Relaxed crystal structures

Mg5SiSb2 (R-3m), relaxed in r2SCAN+rVV10:
{"group": "R-3m", "cell": {"a": 4.522, "c": 32.623}, "sites": [["Si", "3a", 0, 0, 0], ["Mg", "3b", 0, 0, 0.5], ["Mg", "6c", 0, 0, 0.0845], ["Mg", "6c", 0, 0, 0.3061], ["Sb", "6c", 0, 0, 0.2169]]}

Mg5SnSb2 (R-3m), relaxed in r2SCAN+rVV10:
{"group": "R-3m", "cell": {"a": 4.637, "c": 33.256}, "sites": [["Sn", "3a", 0, 0, 0], ["Mg", "3b", 0, 0, 0.5], ["Mg", "6c", 0, 0, 0.0883], ["Mg", "6c", 0, 0, 0.3032], ["Sb", "6c", 0, 0, 0.2158]]}

CaMg4SiSb2 (R-3m), relaxed in r2SCAN:
{"group": "R-3m", "cell": {"a": 4.595, "c": 33.731}, "sites": [["Si", "3a", 0, 0, 0], ["Ca", "3b", 0, 0, 0.5], ["Mg", "6c", 0, 0, 0.0818], ["Mg", "6c", 0, 0, 0.3075], ["Sb", "6c", 0, 0, 0.2221]]}

BaMg4SiSb2 (R-3m), relaxed in r2SCAN:
{"group": "R-3m", "cell": {"a": 4.674, "c": 35.745}, "sites": [["Si", "3a", 0, 0, 0], ["Ba", "3b", 0, 0, 0.5], ["Mg", "6c", 0, 0, 0.0773], ["Mg", "6c", 0, 0, 0.3095], ["Sb", "6c", 0, 0, 0.2293]]}

LiMg4Sb3 (R-3m), relaxed in r2SCAN:
{"group": "R-3m", "cell": {"a": 4.68, "c": 33.981}, "sites": [["Sb", "3a", 0, 0, 0], ["Li", "3b", 0, 0, 0.5], ["Mg", "6c", 0, 0, 0.097], ["Mg", "6c", 0, 0, 0.2983], ["Sb", "6c", 0, 0, 0.217]]}

LiMg4Sb3 (R-3m), relaxed in r2SCAN+rVV10:
{"group": "R-3m", "cell": {"a": 4.595, "c": 66.297}, "sites": [["Sb", "6c", 0, 0, 0.3039], ["Sb", "6c", 0, 0, 0.4123], ["Sb", "6c", 0, 0, 0.1958], ["Mg", "6c", 0, 0, 0.3479], ["Mg", "6c", 0, 0, 0.0542], ["Mg", "6c", 0, 0, 0.2397], ["Mg", "6c", 0, 0, 0.4564], ["Li", "6c", 0, 0, 0.1529]]}

Mg5SiSb2 (R-3m), relaxed in r2SCAN+rVV10:
{"group": "R-3m", "cell": {"a": 4.523, "c": 65.246}, "sites": [["Sb", "6c", 0, 0, 0.3031], ["Sb", "6c", 0, 0, 0.414], ["Si", "6c", 0, 0, 0.1946], ["Mg", "6c", 0, 0, 0.348], ["Mg", "6c", 0, 0, 0.0555], ["Mg", "6c", 0, 0, 0.2368], ["Mg", "6c", 0, 0, 0.4585], ["Mg", "6c", 0, 0, 0.1527]]}

LiMg4BiSb2 (R-3m), relaxed in r2SCAN:
{"group": "R-3m", "cell": {"a": 4.64, "c": 67.043}, "sites": [["Sb", "6c", 0, 0, 0.3043], ["Sb", "6c", 0, 0, 0.4116], ["Bi", "6c", 0, 0, 0.1961], ["Mg", "6c", 0, 0, 0.3479], ["Mg", "6c", 0, 0, 0.0535], ["Mg", "6c", 0, 0, 0.2407], ["Mg", "6c", 0, 0, 0.4551], ["Li", "6c", 0, 0, 0.1524]]}

LiMg4Sb2As (R-3m), relaxed in r2SCAN:
{"group": "R-3m", "cell": {"a": 4.511, "c": 64.916}, "sites": [["Sb", "6c", 0, 0, 0.3029], ["Sb", "6c", 0, 0, 0.415], ["As", "6c", 0, 0, 0.1945], ["Mg", "6c", 0, 0, 0.3481], ["Mg", "6c", 0, 0, 0.0561], ["Mg", "6c", 0, 0, 0.2361], ["Mg", "6c", 0, 0, 0.4603], ["Li", "6c", 0, 0, 0.1541]]}

LiMg4Sb3 (P-31m), relaxed in r2SCAN+rVV10:
{"group": "P-31m", "cell": {"a": 7.976, "c": 7.158}, "sites": [["Li", "1a", 0, 0, 0], ["Li", "1b", 0, 0, 0.5], ["Mg", "2c", "1/3", "2/3", 0], ["Mg", "6k", 0.3481, 0, 0.6407], ["Sb", "6k", 0.3248, 0, 0.2308]]}

Mg5GeSb2 (R-3m), relaxed in r2SCAN+rVV10:
{"group": "R-3m", "cell": {"a": 4.529, "c": 32.663}, "sites": [["Ge", "3a", 0, 0, 0], ["Mg", "3b", 0, 0, 0.5], ["Mg", "6c", 0, 0, 0.0848], ["Mg", "6c", 0, 0, 0.3059], ["Sb", "6c", 0, 0, 0.2169]]}
